Relaxed structures from a DFT study of the reaction OH* + EtSH → SEt* + H2O (surface group's replacement) on hydroxylated wurtzite ZnO(0001), with 5.6 bridging OH per nm²

They can include metastable forms and reference structures, such as a clean host or a free molecule. Learned potentials proposed many of the starting structures, and made any amorphous part.

A slab (C2H18O54SZn48), relaxed in r2SCAN+rVV10 with the first 54 atoms held:
123
Lattice="11.174 0 0 -5.587 9.677 0 0 0 30" pbc="T T F"
H 0.863 1.576 6
H 6.45 1.576 6
H 0.863 4.802 6
H 6.45 4.801 6
H 0.863 8.027 6
H 6.45 8.027 6
O 0.86 1.577 6.964
O 6.447 1.577 6.964
O 3.672 3.197 6.997
O 9.259 3.197 6.997
O 0.86 4.803 6.964
O 6.447 4.803 6.964
O -1.915 6.423 6.997
O 3.672 6.423 6.997
O 0.86 8.028 6.964
O 6.447 8.029 6.964
O -1.915 9.648 6.997
O 3.672 9.649 6.997
Zn 4.475 1.585 7.592
Zn 10.062 1.585 7.592
Zn 1.898 3.19 7.625
Zn 7.486 3.19 7.625
Zn -1.112 4.81 7.592
Zn 4.475 4.81 7.592
Zn -3.689 6.416 7.625
Zn 1.899 6.416 7.625
Zn -1.112 8.036 7.592
Zn 4.475 8.036 7.592
Zn -3.689 9.642 7.625
Zn 1.898 9.642 7.625
O 4.606 1.587 9.586
O 10.193 1.587 9.586
O 1.751 3.179 9.559
O 7.339 3.179 9.559
O -0.981 4.812 9.586
O 4.606 4.812 9.586
O 1.752 6.405 9.559
O 7.339 6.405 9.559
O -0.981 8.038 9.586
O 4.606 8.038 9.586
O -3.836 9.63 9.559
O 1.751 9.63 9.559
Zn 3.638 3.2 10.166
Zn 9.225 3.2 10.166
Zn -1.949 6.425 10.166
Zn 3.638 6.425 10.166
Zn -1.949 9.651 10.166
Zn 3.638 9.651 10.166
Zn 0.864 1.565 10.272
Zn 6.451 1.565 10.272
Zn 0.864 4.791 10.272
Zn 6.451 4.79 10.272
Zn 0.864 8.016 10.272
Zn 6.451 8.016 10.272
O 3.562 0.003 12.121
O 3.611 3.233 12.13
O 9.154 3.2 12.131
O -1.967 6.441 12.107
O 3.595 6.44 12.14
O 0.879 1.547 12.229
O 6.49 1.564 12.234
O 0.875 4.747 12.219
O 6.463 4.779 12.227
O 0.885 8.042 12.222
O 6.451 8.017 12.24
O 3.6 9.625 12.154
Zn 4.568 1.599 12.666
Zn 10.135 1.589 12.679
Zn -1.043 4.811 12.67
Zn 4.567 4.841 12.747
Zn -1.037 8.074 12.661
Zn 4.559 8.028 12.791
Zn 1.81 3.139 12.919
Zn 1.759 6.391 12.857
Zn 7.394 6.393 12.89
Zn 7.357 3.184 12.987
Zn -3.813 9.616 12.972
Zn 1.795 9.638 12.976
O 10.103 1.64 14.603
O 4.545 1.664 14.58
O -1.055 4.87 14.6
O -1.056 8.17 14.576
O 4.545 4.942 14.689
O 1.67 6.33 14.833
O -3.676 6.367 14.833
O 4.548 8.014 14.766
O 1.844 3.088 14.927
O 7.368 3.178 15.003
O -3.818 9.586 14.992
O 1.804 9.602 15.008
Zn 3.696 0.074 15.341
Zn 3.756 3.268 15.336
Zn 9.289 3.257 15.32
Zn -1.797 6.517 15.309
Zn 9.329 0.02 15.386
Zn 0.719 4.667 15.378
Zn 3.561 6.461 15.364
Zn 0.692 7.989 15.447
Zn 6.388 7.902 15.544
Zn 0.665 1.534 15.57
Zn 6.244 1.575 15.589
Zn 6.315 4.859 15.638
O 5.24 3.294 16.745
O -0.283 3.356 16.677
O 5.128 0.208 16.796
O 10.77 0.224 16.819
O -0.352 6.793 16.803
O 5.917 6.479 16.933
H -0.67 7.437 17.447
H 2.196 9.042 17.514
H 4.89 0.671 17.605
H 10.531 0.678 17.632
H -0.384 3.631 17.593
H 1.643 6.338 17.646
H 5.037 3.505 17.661
S 2.988 6.131 17.719
H 6.442 6.504 17.738
H 4.373 7.968 18.201
C 2.369 8.729 18.547
C 3.427 7.651 18.644
H 1.411 8.396 18.951
H 2.685 9.609 19.115
H 3.597 7.352 19.679

A slab (C2H18O54SZn48), relaxed in r2SCAN+rVV10 with the first 54 atoms held:
123
Lattice="11.174 0 0 -5.587 9.677 0 0 0 30" pbc="T T F"
H 0.863 1.576 6
H 6.45 1.576 6
H 0.863 4.802 6
H 6.45 4.801 6
H 0.863 8.027 6
H 6.45 8.027 6
O 0.86 1.577 6.964
O 6.447 1.577 6.964
O 3.672 3.197 6.997
O 9.259 3.197 6.997
O 0.86 4.803 6.964
O 6.447 4.803 6.964
O -1.915 6.423 6.997
O 3.672 6.423 6.997
O 0.86 8.028 6.964
O 6.447 8.029 6.964
O -1.915 9.648 6.997
O 3.672 9.649 6.997
Zn 4.475 1.585 7.592
Zn 10.062 1.585 7.592
Zn 1.898 3.19 7.625
Zn 7.486 3.19 7.625
Zn -1.112 4.81 7.592
Zn 4.475 4.81 7.592
Zn -3.689 6.416 7.625
Zn 1.899 6.416 7.625
Zn -1.112 8.036 7.592
Zn 4.475 8.036 7.592
Zn -3.689 9.642 7.625
Zn 1.898 9.642 7.625
O 4.606 1.587 9.586
O 10.193 1.587 9.586
O 1.751 3.179 9.559
O 7.339 3.179 9.559
O -0.981 4.812 9.586
O 4.606 4.812 9.586
O 1.752 6.405 9.559
O 7.339 6.405 9.559
O -0.981 8.038 9.586
O 4.606 8.038 9.586
O -3.836 9.63 9.559
O 1.751 9.63 9.559
Zn 3.638 3.2 10.166
Zn 9.225 3.2 10.166
Zn -1.949 6.425 10.166
Zn 3.638 6.425 10.166
Zn -1.949 9.651 10.166
Zn 3.638 9.651 10.166
Zn 0.864 1.565 10.272
Zn 6.451 1.565 10.272
Zn 0.864 4.791 10.272
Zn 6.451 4.79 10.272
Zn 0.864 8.016 10.272
Zn 6.451 8.016 10.272
O 3.585 3.19 12.128
O 9.164 3.191 12.124
O -2.005 6.421 12.132
O 3.585 6.421 12.128
O -2.008 9.642 12.135
O 3.591 9.634 12.125
O 0.886 1.583 12.227
O 6.471 1.575 12.231
O 0.889 4.805 12.228
O 6.475 4.802 12.23
O 0.879 8.025 12.232
O 6.479 8.024 12.224
Zn 4.554 1.579 12.681
Zn 10.141 1.578 12.667
Zn -1.031 4.803 12.666
Zn 4.558 4.807 12.675
Zn -1.034 8.031 12.692
Zn 4.569 8.026 12.696
Zn 1.788 9.637 12.941
Zn 1.783 3.194 12.953
Zn 7.364 3.19 12.957
Zn 1.784 6.416 12.954
Zn 7.363 6.417 12.969
Zn -3.823 9.639 12.955
O 4.532 1.57 14.616
O 10.113 1.573 14.59
O -1.048 4.787 14.591
O 4.533 4.797 14.598
O -1.054 8.031 14.632
O 4.58 8.016 14.619
O 1.816 9.635 14.939
O 1.801 3.206 14.962
O 7.378 3.181 14.968
O 1.805 6.427 14.963
O 7.389 6.405 14.971
O -3.816 9.666 14.958
Zn 3.715 3.193 15.317
Zn 9.296 3.182 15.304
Zn -1.871 6.391 15.3
Zn 3.726 6.417 15.309
Zn -1.9 9.644 15.273
Zn 3.727 9.623 15.302
Zn 0.666 1.596 15.532
Zn 6.278 1.56 15.547
Zn 0.678 4.809 15.562
Zn 6.259 4.801 15.568
Zn 0.701 8.032 15.555
Zn 6.294 8.031 15.665
O -0.316 3.175 16.691
O 5.264 3.179 16.706
O -0.307 6.379 16.696
O 5.26 6.382 16.71
O -0.237 9.621 16.716
O 5.22 9.64 16.72
H -1.816 8.237 17.511
H -0.449 3.14 17.642
H -0.461 6.284 17.64
H 5.394 0.05 17.671
H 5.134 3.239 17.656
H 5.151 6.355 17.664
H 5.034 9.616 17.663
H 1.595 1.182 17.781
H 3.366 1.236 17.809
S -3.036 7.978 18.037
C 2.473 1.102 18.424
C -3.104 9.438 19.136
H 2.438 1.918 19.153
H -4.019 9.297 19.715
H -2.27 9.361 19.836

A slab (C2H18O54SZn48), relaxed in r2SCAN+rVV10 with the first 54 atoms held:
123
Lattice="11.174 0 0 -5.587 9.677 0 0 0 30" pbc="T T F"
H 0.863 1.576 6
H 6.45 1.576 6
H 0.863 4.802 6
H 6.45 4.801 6
H 0.863 8.027 6
H 6.45 8.027 6
O 0.86 1.577 6.964
O 6.447 1.577 6.964
O 3.672 3.197 6.997
O 9.259 3.197 6.997
O 0.86 4.803 6.964
O 6.447 4.803 6.964
O -1.915 6.423 6.997
O 3.672 6.423 6.997
O 0.86 8.028 6.964
O 6.447 8.029 6.964
O -1.915 9.648 6.997
O 3.672 9.649 6.997
Zn 4.475 1.585 7.592
Zn 10.062 1.585 7.592
Zn 1.898 3.19 7.625
Zn 7.486 3.19 7.625
Zn -1.112 4.81 7.592
Zn 4.475 4.81 7.592
Zn -3.689 6.416 7.625
Zn 1.899 6.416 7.625
Zn -1.112 8.036 7.592
Zn 4.475 8.036 7.592
Zn -3.689 9.642 7.625
Zn 1.898 9.642 7.625
O 4.606 1.587 9.586
O 10.193 1.587 9.586
O 1.751 3.179 9.559
O 7.339 3.179 9.559
O -0.981 4.812 9.586
O 4.606 4.812 9.586
O 1.752 6.405 9.559
O 7.339 6.405 9.559
O -0.981 8.038 9.586
O 4.606 8.038 9.586
O -3.836 9.63 9.559
O 1.751 9.63 9.559
Zn 3.638 3.2 10.166
Zn 9.225 3.2 10.166
Zn -1.949 6.425 10.166
Zn 3.638 6.425 10.166
Zn -1.949 9.651 10.166
Zn 3.638 9.651 10.166
Zn 0.864 1.565 10.272
Zn 6.451 1.565 10.272
Zn 0.864 4.791 10.272
Zn 6.451 4.79 10.272
Zn 0.864 8.016 10.272
Zn 6.451 8.016 10.272
O 3.581 3.192 12.127
O 9.164 3.193 12.124
O -2.007 6.419 12.13
O 3.585 6.424 12.13
O -2.01 9.642 12.135
O 3.591 9.633 12.126
O 0.887 1.58 12.229
O 6.472 1.575 12.23
O 0.889 4.804 12.23
O 6.471 4.8 12.229
O 0.88 8.025 12.231
O 6.48 8.025 12.226
Zn 4.554 1.581 12.673
Zn 10.141 1.58 12.663
Zn -1.031 4.805 12.668
Zn 4.555 4.807 12.676
Zn -1.034 8.029 12.686
Zn 4.571 8.027 12.701
Zn 1.787 9.638 12.941
Zn 1.78 3.191 12.957
Zn 7.365 3.19 12.955
Zn 1.784 6.416 12.955
Zn 7.361 6.414 12.964
Zn -3.822 9.638 12.962
O 4.533 1.576 14.606
O 10.11 1.582 14.585
O -1.048 4.792 14.593
O 4.525 4.799 14.6
O -1.055 8.026 14.624
O 4.587 8.022 14.627
O 1.814 9.639 14.942
O 1.794 3.202 14.967
O 7.377 3.184 14.965
O 1.804 6.428 14.966
O 7.384 6.395 14.963
O -3.811 9.663 14.971
Zn 3.711 3.191 15.315
Zn 9.294 3.188 15.302
Zn -1.879 6.394 15.3
Zn 3.725 6.423 15.312
Zn -1.89 9.647 15.267
Zn 3.728 9.63 15.295
Zn 0.657 1.593 15.543
Zn 6.274 1.565 15.546
Zn 0.677 4.812 15.561
Zn 6.254 4.798 15.564
Zn 0.696 8.035 15.551
Zn 6.303 8.016 15.675
O -0.321 3.18 16.699
O 5.265 3.174 16.702
O -0.318 6.386 16.703
O 5.259 6.383 16.71
O -0.261 9.623 16.701
O 5.222 9.668 16.717
H -1.866 8.167 17.451
H -0.463 3.152 17.648
H 5.341 0.038 17.658
H 10.599 0.06 17.651
H 1.964 0.703 17.661
H 5.138 3.221 17.653
H -0.436 6.281 17.651
H 5.158 6.369 17.665
S -3.078 8.073 18.045
C 2.358 0.157 18.52
H 3.356 0.533 18.745
H -5.121 9.517 19.526
C 1.439 0.296 19.718
H 1.277 1.351 19.945
H -3.724 9.488 20.598

A slab (C2H18O54SZn48), relaxed in r2SCAN+rVV10 with the first 54 atoms held:
123
Lattice="11.174 0 0 -5.587 9.677 0 0 0 30" pbc="T T F"
H 0.863 1.576 6
H 6.45 1.576 6
H 0.863 4.802 6
H 6.45 4.802 6
H 0.863 8.027 6
H 6.45 8.027 6
O 0.86 1.577 6.964
O 6.447 1.577 6.964
O 3.672 3.197 6.997
O 9.259 3.197 6.997
O 0.86 4.803 6.964
O 6.447 4.803 6.964
O -1.915 6.423 6.997
O 3.672 6.423 6.997
O 0.86 8.028 6.964
O 6.447 8.029 6.964
O -1.915 9.648 6.997
O 3.672 9.648 6.997
Zn 4.475 1.585 7.592
Zn 10.062 1.585 7.592
Zn 1.898 3.19 7.626
Zn 7.486 3.19 7.626
Zn -1.112 4.81 7.592
Zn 4.475 4.81 7.592
Zn -3.688 6.416 7.626
Zn 1.898 6.416 7.626
Zn -1.112 8.036 7.592
Zn 4.475 8.036 7.592
Zn -3.688 9.642 7.626
Zn 1.898 9.642 7.626
O 4.606 1.587 9.586
O 10.193 1.587 9.586
O 1.752 3.179 9.559
O 7.339 3.179 9.559
O -0.981 4.812 9.586
O 4.606 4.812 9.586
O 1.752 6.405 9.559
O 7.339 6.405 9.559
O -0.981 8.038 9.586
O 4.606 8.038 9.586
O -3.836 9.63 9.559
O 1.752 9.63 9.559
Zn 3.638 3.2 10.166
Zn 9.225 3.2 10.166
Zn -1.949 6.425 10.166
Zn 3.638 6.425 10.166
Zn -1.949 9.651 10.166
Zn 3.638 9.651 10.166
Zn 0.864 1.565 10.272
Zn 6.451 1.565 10.272
Zn 0.864 4.791 10.272
Zn 6.451 4.79 10.272
Zn 0.864 8.016 10.272
Zn 6.451 8.016 10.272
O 3.604 3.204 12.114
O 9.175 3.213 12.139
O -1.999 6.429 12.128
O 3.586 6.423 12.123
O 3.578 9.645 12.139
O -2.015 9.664 12.117
O 0.87 1.55 12.223
O 6.491 1.571 12.23
O 0.88 4.779 12.235
O 6.482 4.797 12.232
O 0.888 8.024 12.232
O 6.462 8.016 12.235
Zn 4.57 1.585 12.665
Zn 10.132 1.587 12.687
Zn -1.036 4.826 12.708
Zn 4.566 4.818 12.684
Zn 4.55 8.032 12.707
Zn -1.038 8.053 12.662
Zn 1.803 3.148 12.897
Zn 1.785 6.4 12.924
Zn 7.369 3.186 12.973
Zn 7.374 6.411 12.963
Zn -3.808 9.624 12.958
Zn 1.776 9.637 12.972
O 4.554 1.623 14.578
O 10.094 1.614 14.618
O 4.534 4.84 14.606
O 4.488 8.029 14.639
O -1.057 8.124 14.578
O -1.026 4.89 14.655
O 1.842 3.091 14.891
O 1.763 6.355 14.936
O 7.394 3.186 14.984
O 7.405 6.418 14.961
O -3.802 9.618 14.958
O 1.763 9.612 15.006
Zn 3.7 0.04 15.332
Zn 3.74 3.218 15.316
Zn -1.862 3.252 15.324
Zn 3.696 9.669 15.322
Zn 0.78 4.674 15.405
Zn 3.685 6.403 15.374
Zn -1.857 6.513 15.356
Zn 0.686 7.973 15.467
Zn 0.669 1.546 15.562
Zn 6.243 1.574 15.596
Zn 6.273 4.816 15.571
Zn 6.252 8.018 15.565
O 10.86 0.008 16.699
O 5.274 3.248 16.71
O -0.233 3.261 16.656
O 5.314 6.442 16.705
O 5.109 0.155 16.81
O -0.476 6.835 16.859
H -0.77 7.567 17.417
H 3.248 7.962 17.489
H 10.738 0.066 17.65
H 4.866 0.583 17.636
H -0.278 3.374 17.61
H 5.097 3.353 17.649
H 0.78 5.887 17.743
H 5.217 6.431 17.66
H 1.575 8.31 17.981
S 1.948 5.287 18.186
C 2.57 8.036 18.343
H 2.924 8.856 18.977
C 2.536 6.74 19.13
H 3.533 6.467 19.483
H 1.9 6.838 20.012

A slab (C2H16O53SZn48), relaxed in r2SCAN+rVV10 with the first 54 atoms held:
120
Lattice="11.174 0 0 -5.587 9.677 0 0 0 30" pbc="T T F"
H 0.863 1.576 6
H 6.45 1.576 6
H 0.863 4.802 6
H 6.45 4.801 6
H 0.863 8.027 6
H 6.45 8.027 6
O 0.86 1.577 6.964
O 6.447 1.577 6.964
O 3.672 3.197 6.997
O 9.259 3.197 6.997
O 0.86 4.803 6.964
O 6.447 4.803 6.964
O -1.915 6.423 6.997
O 3.672 6.423 6.997
O 0.86 8.028 6.964
O 6.447 8.029 6.964
O -1.915 9.648 6.997
O 3.672 9.649 6.997
Zn 4.475 1.585 7.592
Zn 10.062 1.585 7.592
Zn 1.898 3.19 7.625
Zn 7.486 3.19 7.625
Zn -1.112 4.81 7.592
Zn 4.475 4.81 7.592
Zn -3.689 6.416 7.625
Zn 1.899 6.416 7.625
Zn -1.112 8.036 7.592
Zn 4.475 8.036 7.592
Zn -3.689 9.642 7.625
Zn 1.898 9.642 7.625
O 4.606 1.587 9.586
O 10.193 1.587 9.586
O 1.751 3.179 9.559
O 7.339 3.179 9.559
O -0.981 4.812 9.586
O 4.606 4.812 9.586
O 1.752 6.405 9.559
O 7.339 6.405 9.559
O -0.981 8.038 9.586
O 4.606 8.038 9.586
O -3.836 9.63 9.559
O 1.751 9.63 9.559
Zn 3.638 3.2 10.166
Zn 9.225 3.2 10.166
Zn -1.949 6.425 10.166
Zn 3.638 6.425 10.166
Zn -1.949 9.651 10.166
Zn 3.638 9.651 10.166
Zn 0.864 1.565 10.272
Zn 6.451 1.565 10.272
Zn 0.864 4.791 10.272
Zn 6.451 4.79 10.272
Zn 0.864 8.016 10.272
Zn 6.451 8.016 10.272
O 3.608 3.178 12.125
O 9.183 3.209 12.13
O -2.018 6.418 12.113
O 3.564 6.418 12.141
O -1.99 9.625 12.133
O 3.605 9.658 12.126
O 0.889 1.554 12.224
O 6.48 1.597 12.223
O 0.892 4.797 12.247
O 6.458 4.793 12.22
O 6.454 8.036 12.221
O 0.884 8.029 12.25
Zn 4.569 1.56 12.688
Zn 10.152 1.6 12.697
Zn -1.04 4.829 12.698
Zn 4.553 4.808 12.693
Zn -1.044 8.003 12.715
Zn 4.55 8.029 12.693
Zn 1.802 3.157 12.904
Zn 7.351 6.416 12.929
Zn 1.798 9.668 12.908
Zn 7.382 3.207 12.962
Zn 1.769 6.415 12.972
Zn -3.795 9.623 12.958
O 4.568 1.513 14.618
O 10.146 1.644 14.626
O 4.486 4.798 14.62
O -1.03 4.89 14.622
O -1.057 7.926 14.644
O 4.478 8.034 14.621
O 7.423 0.037 14.909
O 1.846 3.107 14.905
O 7.285 6.426 14.886
O 7.419 3.231 14.958
O -3.76 9.608 14.957
O 1.721 6.415 15.069
Zn 9.33 0.017 15.301
Zn 3.753 3.139 15.302
Zn -1.844 9.574 15.329
Zn -1.843 3.269 15.355
Zn 0.744 4.683 15.409
Zn 3.687 6.413 15.351
Zn 0.723 8.138 15.427
Zn -1.998 6.387 15.465
Zn 0.714 1.541 15.564
Zn 6.309 1.619 15.559
Zn 6.253 4.823 15.576
Zn 6.243 8.018 15.559
O 5.314 3.158 16.675
O -0.22 3.314 16.674
O 5.236 6.407 16.711
O -0.227 9.534 16.674
O 5.313 9.671 16.677
H 10.791 0.023 17.631
H 5.212 3.13 17.63
H -0.394 3.555 17.59
H -0.342 9.289 17.598
S -1.673 6.23 17.701
H 5.11 6.39 17.663
H -2.607 8.474 17.755
H -3.841 7.245 18.018
C -2.821 7.538 18.284
C -2.706 7.75 19.783
H -1.694 8.055 20.055
H -3.402 8.523 20.124
H -2.927 6.826 20.319

A slab (C2H16O53SZn48), relaxed in r2SCAN+rVV10 with the first 54 atoms held:
120
Lattice="11.174 0 0 -5.587 9.677 0 0 0 30" pbc="T T F"
H 0.863 1.576 6
H 6.45 1.576 6
H 0.863 4.802 6
H 6.45 4.801 6
H 0.863 8.027 6
H 6.45 8.027 6
O 0.86 1.577 6.964
O 6.447 1.577 6.964
O 3.672 3.197 6.997
O 9.259 3.197 6.997
O 0.86 4.803 6.964
O 6.447 4.803 6.964
O -1.915 6.423 6.997
O 3.672 6.423 6.997
O 0.86 8.028 6.964
O 6.447 8.029 6.964
O -1.915 9.648 6.997
O 3.672 9.649 6.997
Zn 4.475 1.585 7.592
Zn 10.062 1.585 7.592
Zn 1.898 3.19 7.625
Zn 7.486 3.19 7.625
Zn -1.112 4.81 7.592
Zn 4.475 4.81 7.592
Zn -3.689 6.416 7.625
Zn 1.899 6.416 7.625
Zn -1.112 8.036 7.592
Zn 4.475 8.036 7.592
Zn -3.689 9.642 7.625
Zn 1.898 9.642 7.625
O 4.606 1.587 9.586
O 10.193 1.587 9.586
O 1.751 3.179 9.559
O 7.339 3.179 9.559
O -0.981 4.812 9.586
O 4.606 4.812 9.586
O 1.752 6.405 9.559
O 7.339 6.405 9.559
O -0.981 8.038 9.586
O 4.606 8.038 9.586
O -3.836 9.63 9.559
O 1.751 9.63 9.559
Zn 3.638 3.2 10.166
Zn 9.225 3.2 10.166
Zn -1.949 6.425 10.166
Zn 3.638 6.425 10.166
Zn -1.949 9.651 10.166
Zn 3.638 9.651 10.166
Zn 0.864 1.565 10.272
Zn 6.451 1.565 10.272
Zn 0.864 4.791 10.272
Zn 6.451 4.79 10.272
Zn 0.864 8.016 10.272
Zn 6.451 8.016 10.272
O 3.611 3.177 12.126
O 9.184 3.21 12.129
O -2.018 6.416 12.111
O 3.563 6.417 12.142
O -1.992 9.625 12.133
O 3.602 9.661 12.126
O 0.888 1.552 12.224
O 6.48 1.598 12.224
O 0.894 4.796 12.245
O 6.456 4.795 12.22
O 0.884 8.03 12.249
O 6.453 8.036 12.221
Zn 4.569 1.557 12.693
Zn 10.151 1.601 12.697
Zn -1.038 4.829 12.698
Zn 4.553 4.808 12.697
Zn -1.045 8.003 12.712
Zn 4.548 8.031 12.69
Zn 1.803 3.155 12.902
Zn 7.352 6.415 12.927
Zn 1.796 9.668 12.911
Zn 7.384 3.209 12.96
Zn 1.768 6.415 12.973
Zn -3.795 9.623 12.962
O 4.567 1.505 14.623
O 10.142 1.646 14.626
O 4.488 4.799 14.625
O -1.025 4.892 14.62
O -1.061 7.921 14.638
O 4.467 8.039 14.617
O 7.413 0.041 14.915
O 1.851 3.102 14.901
O 7.288 6.427 14.884
O 7.421 3.238 14.955
O -3.765 9.604 14.962
O 1.72 6.417 15.068
Zn 9.323 0.022 15.303
Zn 3.756 3.136 15.3
Zn -1.849 9.566 15.342
Zn -1.84 3.275 15.359
Zn 0.75 4.678 15.406
Zn 3.684 6.416 15.352
Zn 0.714 8.137 15.433
Zn -2 6.388 15.463
Zn 0.71 1.541 15.567
Zn 6.311 1.627 15.551
Zn 6.256 4.826 15.577
Zn 6.232 8.016 15.551
O 5.322 3.153 16.675
O -0.207 3.307 16.669
O 5.24 6.422 16.7
O -0.254 9.502 16.687
O 5.303 9.674 16.679
H 10.776 0.029 17.633
H 5.214 3.1 17.628
H -0.398 3.573 17.576
H -0.398 9.209 17.592
S -1.623 6.147 17.688
H 5.143 6.442 17.655
H -3.451 7.749 17.684
C -2.877 7.24 18.465
H 6.867 5.667 18.818
H -2.355 8.014 19.034
C 7.364 6.463 19.377
H 6.606 7.119 19.818
H -3.251 5.993 20.188

A slab (C2H16O53SZn48), relaxed in r2SCAN+rVV10 with the first 54 atoms held:
120
Lattice="11.174 0 0 -5.587 9.677 0 0 0 30" pbc="T T F"
H 0.863 1.576 6
H 6.45 1.576 6
H 0.863 4.802 6
H 6.45 4.801 6
H 0.863 8.027 6
H 6.45 8.027 6
O 0.86 1.577 6.964
O 6.447 1.577 6.964
O 3.672 3.197 6.997
O 9.259 3.197 6.997
O 0.86 4.803 6.964
O 6.447 4.803 6.964
O -1.915 6.423 6.997
O 3.672 6.423 6.997
O 0.86 8.028 6.964
O 6.447 8.029 6.964
O -1.915 9.648 6.997
O 3.672 9.649 6.997
Zn 4.475 1.585 7.592
Zn 10.062 1.585 7.592
Zn 1.898 3.19 7.625
Zn 7.486 3.19 7.625
Zn -1.112 4.81 7.592
Zn 4.475 4.81 7.592
Zn -3.689 6.416 7.625
Zn 1.899 6.416 7.625
Zn -1.112 8.036 7.592
Zn 4.475 8.036 7.592
Zn -3.689 9.642 7.625
Zn 1.898 9.642 7.625
O 4.606 1.587 9.586
O 10.193 1.587 9.586
O 1.751 3.179 9.559
O 7.339 3.179 9.559
O -0.981 4.812 9.586
O 4.606 4.812 9.586
O 1.752 6.405 9.559
O 7.339 6.405 9.559
O -0.981 8.038 9.586
O 4.606 8.038 9.586
O -3.836 9.63 9.559
O 1.751 9.63 9.559
Zn 3.638 3.2 10.166
Zn 9.225 3.2 10.166
Zn -1.949 6.425 10.166
Zn 3.638 6.425 10.166
Zn -1.949 9.651 10.166
Zn 3.638 9.651 10.166
Zn 0.864 1.565 10.272
Zn 6.451 1.565 10.272
Zn 0.864 4.791 10.272
Zn 6.451 4.79 10.272
Zn 0.864 8.016 10.272
Zn 6.451 8.016 10.272
O 3.604 3.177 12.125
O 9.183 3.212 12.133
O -2.023 6.419 12.111
O 3.562 6.419 12.141
O -1.987 9.625 12.129
O 3.612 9.66 12.125
O 0.893 1.55 12.224
O 6.478 1.601 12.222
O 0.882 4.797 12.249
O 6.457 4.795 12.224
O 0.89 8.031 12.246
O 6.458 8.029 12.224
Zn 4.566 1.559 12.692
Zn 10.156 1.604 12.692
Zn -1.048 4.836 12.713
Zn 4.55 4.807 12.688
Zn -1.041 8.002 12.704
Zn 4.553 8.028 12.693
Zn 1.797 3.159 12.905
Zn 7.355 6.412 12.943
Zn 1.802 9.673 12.897
Zn 7.381 3.207 12.964
Zn 1.766 6.412 12.971
Zn -3.787 9.617 12.956
O 4.56 1.509 14.619
O 10.159 1.651 14.623
O 4.469 4.795 14.615
O -1.063 4.917 14.637
O -1.034 7.923 14.626
O 4.483 8.033 14.621
O 7.438 0.054 14.895
O 1.829 3.11 14.908
O 7.285 6.409 14.909
O 7.413 3.229 14.963
O -3.746 9.594 14.951
O 1.714 6.415 15.067
Zn 9.341 0.022 15.294
Zn 3.736 3.132 15.298
Zn -1.841 3.268 15.345
Zn 3.677 6.415 15.348
Zn 0.716 4.689 15.424
Zn 0.745 8.158 15.397
Zn -1.831 9.556 15.353
Zn 0.731 1.526 15.544
Zn -2.005 6.43 15.497
Zn 6.299 1.617 15.562
Zn 6.226 4.813 15.562
Zn 6.247 8.016 15.566
O 5.293 3.157 16.672
O -0.244 3.338 16.683
O 5.218 6.407 16.713
O -0.201 9.53 16.661
O 5.33 9.673 16.667
H 7.917 4.164 17.543
H -0.418 9.202 17.542
H 10.813 0.038 17.621
H 5.184 3.118 17.625
H -0.42 3.695 17.561
H 5.072 6.386 17.662
S -1.522 6.659 17.712
H 7.298 6.516 18.203
C 8.029 4.524 18.572
C -2.987 6.033 18.613
H -2.274 4.027 19.004
H 7.143 4.205 19.131
H -2.876 6.369 19.646
